Relaxed point defects in FeAl2 (I4/mmm)

Each is one defect in a periodic cell, named by the atoms that it adds and removes. Nearby atoms may have rearranged, and its site needn't be the most stable one. Unless it was free, the lattice is the bulk crystal's, which may come from another functional.

One Fe vacancy (Al40Fe19, net moment 1.1 μB), relaxed in r2SCAN:
59
Lattice="-3.0003 -3.0003 8.444 -3.0059 -8.9955 0 7.4898 -4.4895 4.222" pbc="T T T"
Al -1.541 -7.54 1.266
Al -1.495 -4.514 1.296
Al 1.456 -1.45 1.279
Al -0.019 -8.995 2.924
Al 3.005 -8.968 2.932
Al -0.02 -6.026 2.922
Al 2.985 -5.988 2.928
Al 0 -2.984 2.904
Al 2.969 -2.988 2.904
Al -3.001 -8.981 3.03
Fe 1.502 -10.502 4.209
Fe 4.487 -10.472 4.217
Fe 1.485 -7.49 4.231
Fe 4.501 -7.461 4.244
Fe -1.505 -4.5 4.172
Fe 1.475 -4.493 4.208
Fe 4.468 -4.485 4.209
Fe -1.5 -1.5 4.222
Fe -1.512 -10.498 4.252
Fe -1.508 -7.498 4.276
Al -0.011 -12.002 5.504
Al 3.03 -12.032 5.479
Al 0.004 -9.007 5.528
Al 2.989 -8.989 5.524
Al -3.003 -5.967 5.53
Al -0.023 -5.964 5.527
Al 2.975 -5.967 5.519
Al 6.04 -5.927 5.494
Al -0.021 -3.012 5.522
Al -3.023 -9.021 5.584
Al 1.505 -13.473 7.144
Al -1.492 -10.518 7.147
Al 1.506 -10.521 7.139
Al 4.487 -10.519 7.136
Al -1.505 -7.497 7.142
Al 1.479 -7.478 7.138
Al 4.507 -7.464 7.082
Al -4.556 -10.558 7.172
Al -1.546 -4.453 7.187
Al 1.494 -4.483 7.162
Fe -3.017 -9.024 8.422
Fe -0.001 -8.995 8.435
Fe 2.991 -8.988 8.39
Fe -3.003 -6.013 8.449
Fe 2.995 -5.987 8.413
Fe -2.984 -12 8.457
Fe 0.009 -11.992 8.458
Fe 2.989 -11.985 8.494
Fe -0.018 -5.983 8.457
Al 4.485 -7.504 9.636
Al -1.501 -10.497 9.738
Al 1.504 -10.46 9.744
Al -1.522 -7.517 9.734
Al 1.502 -7.49 9.742
Al -1.485 -13.498 9.762
Al 1.484 -13.501 9.762
Al 0.028 -15.035 11.387
Al 2.979 -11.971 11.37
Al 3.025 -8.945 11.4
